Relaxed structures: Pnma SrRuO3(010) on F-43m BeTe(100)

1 cell of SrRuO3(010) on 2 of BeTe(100), with [001] along [001]; the film is strained by +2.1% and +1.4% in the plane and −1.9% along its normal. The learned potential PET-MAD placed the film on the substrate, for up to three pairs of terminations. DFT then relaxed up to 6 Å on each side of the interface, with the rest of the substrate held and the rest of the film rigid, and the same atoms of each slab alone.

The interface (14 Be, 18 O, 6 Ru, 6 Sr and 14 Te atoms), relaxed in r2SCAN+rVV10:
58
Lattice="3.9915 3.9915 0 -3.9915 3.9915 0 0 0 43.2" pbc="T T F"
Te -1.991 3.789 6.924
Te 1.998 4.192 6.926
Be -1.915 5.987 7.169
Be 0.003 0.01 8.389
Be 0.004 3.984 8.391
Te 0.015 1.995 9.847
Te -0.015 5.99 9.838
Be -1.996 1.996 11.244
Be 1.996 1.996 11.244
Te -1.996 3.992 12.655
Te 1.996 3.992 12.655
Be 0 0 14.067
Be 0 3.991 14.067
Te 0 1.996 15.478
Te 0 5.987 15.478
Be -1.996 1.996 16.889
Be 1.996 1.996 16.889
Te -1.996 3.992 18.3
Te 1.996 3.992 18.3
Be 0 0.004 19.718
Be 0 3.993 19.697
Te 0.006 2.017 21.117
Te -0.005 5.973 21.113
Be -2 2.002 22.523
Be 2.001 2.001 22.545
Te -2.13 3.986 23.904
Te 2.136 4.013 23.901
Be 0.004 3.942 24.909
O 0.011 3.869 26.379
Ru 2.093 3.989 26.644
O -1.866 6.001 26.647
Ru -2.08 4.018 26.652
O 0.006 0.119 26.924
O 1.901 6.014 26.857
Sr -0.06 2.101 28.495
Sr -0.009 6.013 28.524
O 1.688 3.857 28.598
O -1.631 4.132 28.598
O 0.025 0.198 30.232
O 1.826 6.001 30.32
Ru -1.975 3.992 30.509
Ru 2.026 4.009 30.505
O -1.787 6.002 30.726
O 0.023 3.827 30.79
Sr 0.122 1.935 32.439
O -2.211 3.801 32.439
O 2.221 4.242 32.439
Sr 0.096 5.9 32.439
O 0.021 3.774 34.143
O -1.743 6.002 34.143
Ru -1.976 4.007 34.364
Ru 2.016 4.007 34.364
O 0.019 0.248 34.585
O 1.783 6.003 34.585
Sr -0.082 2.087 36.289
O 1.81 3.772 36.289
O -1.741 4.213 36.289
Sr -0.056 6.105 36.289

The strained slab of Pnma SrRuO3(010) alone (18 O, 6 Ru and 6 Sr atoms), relaxed in r2SCAN+rVV10:
30
Lattice="3.9915 3.9915 0 -3.9915 3.9915 0 0 0 23.04" pbc="T T F"
O 0.025 3.942 6.613
O -1.891 6.018 6.612
Ru 1.949 4.02 6.872
Ru -1.969 4.093 6.872
O 0.015 0.132 7.036
O 1.92 6.029 7.037
Sr -0.075 2.077 8.636
Sr -0.026 6.118 8.636
O 1.8 3.679 8.754
O -1.63 4.245 8.754
O 0.028 0.223 10.416
O 1.828 6.014 10.416
Ru -1.98 4.015 10.674
Ru 2.028 4.031 10.674
O 0.027 3.836 10.921
O -1.785 6.015 10.922
Sr 0.127 1.951 12.593
O -2.206 3.817 12.593
O 2.226 4.257 12.593
Sr 0.1 5.916 12.593
O 0.025 3.79 14.297
O -1.738 6.017 14.297
Ru -1.971 4.022 14.518
Ru 2.02 4.022 14.518
O 0.024 0.264 14.739
O 1.788 6.019 14.739
Sr -0.078 2.103 16.443
O 1.814 3.787 16.443
O -1.736 4.228 16.443
Sr -0.051 6.12 16.443

The interface (14 Be, 18 O, 6 Ru, 6 Sr and 14 Te atoms), relaxed in r2SCAN+rVV10:
58
Lattice="3.9915 3.9915 0 -3.9915 3.9915 0 0 0 43.2" pbc="T T F"
Te -1.991 3.789 6.793
Te 1.998 4.192 6.796
Be -1.915 5.987 7.039
Be 0.003 0.01 8.258
Be 0.004 3.984 8.261
Te 0.015 1.995 9.717
Te -0.015 5.99 9.707
Be -1.996 1.996 11.114
Be 1.996 1.996 11.114
Te -1.996 3.992 12.525
Te 1.996 3.992 12.525
Be 0 0 13.936
Be 0 3.991 13.936
Te 0 1.996 15.347
Te 0 5.987 15.347
Be -1.996 1.996 16.759
Be 1.996 1.996 16.759
Te -1.996 3.992 18.17
Te 1.996 3.992 18.17
Be -0.002 0.003 19.568
Be 0.002 3.991 19.57
Te 0 1.995 20.967
Te -0.004 5.992 20.961
Be -1.993 5.988 22.364
Be 1.988 5.987 22.354
Te -2.069 3.989 23.802
Te 2.083 4.002 23.758
Be 0.015 3.959 24.954
O 0.102 3.948 26.431
O -0.193 7.554 26.625
Sr 1.888 1.923 26.683
Sr 1.841 5.907 26.679
O -0.258 1.811 28.244
O -2.041 4.025 28.283
Ru -0.062 3.804 28.509
Ru -0.059 7.789 28.47
O 1.937 3.586 28.688
O 0.177 5.802 28.712
O -0.271 3.614 30.449
Sr 2.029 5.701 30.45
O -3.862 4.052 30.461
Sr -1.944 5.728 30.452
O 1.944 3.588 32.154
O 0.181 5.815 32.154
Ru -0.052 3.82 32.374
Ru -0.052 7.812 32.374
O -0.285 1.825 32.596
O -2.049 4.053 32.596
Sr 1.841 1.901 34.3
O 0.183 4.026 34.3
Sr 1.868 5.918 34.3
O -0.258 7.577 34.3
O -0.285 1.825 36.004
O -2.049 4.053 36.004
Ru -0.052 3.82 36.225
Ru -0.052 7.812 36.225
O 1.944 3.588 36.446
O 0.181 5.815 36.446

The strained slab of Pnma SrRuO3(010) alone (18 O, 6 Ru and 6 Sr atoms), relaxed in r2SCAN+rVV10:
30
Lattice="3.9915 3.9915 0 -3.9915 3.9915 0 0 0 23.04" pbc="T T F"
O 0.135 3.94 6.52
O -0.188 7.609 6.52
Sr 1.901 1.95 6.757
Sr 1.801 5.843 6.756
O -0.271 1.811 8.283
O -2.05 4.023 8.284
Ru -0.061 3.804 8.465
Ru -0.052 7.804 8.465
O 1.94 3.581 8.677
O 0.171 5.803 8.677
O -0.27 3.633 10.444
O -3.873 4.022 10.444
Sr -1.946 5.718 10.466
Sr 2.025 5.698 10.465
O 1.941 3.575 12.151
O 0.177 5.803 12.151
Ru -0.056 3.808 12.372
Ru -0.056 7.799 12.372
O -0.288 1.813 12.593
O -2.052 4.04 12.593
Sr 1.838 1.888 14.297
O 0.179 4.013 14.297
Sr 1.864 5.906 14.297
O -0.262 7.564 14.297
O -0.288 1.813 16.001
O -2.052 4.04 16.001
Ru -0.056 3.808 16.222
Ru -0.056 7.799 16.222
O 1.941 3.575 16.443
O 0.177 5.803 16.443
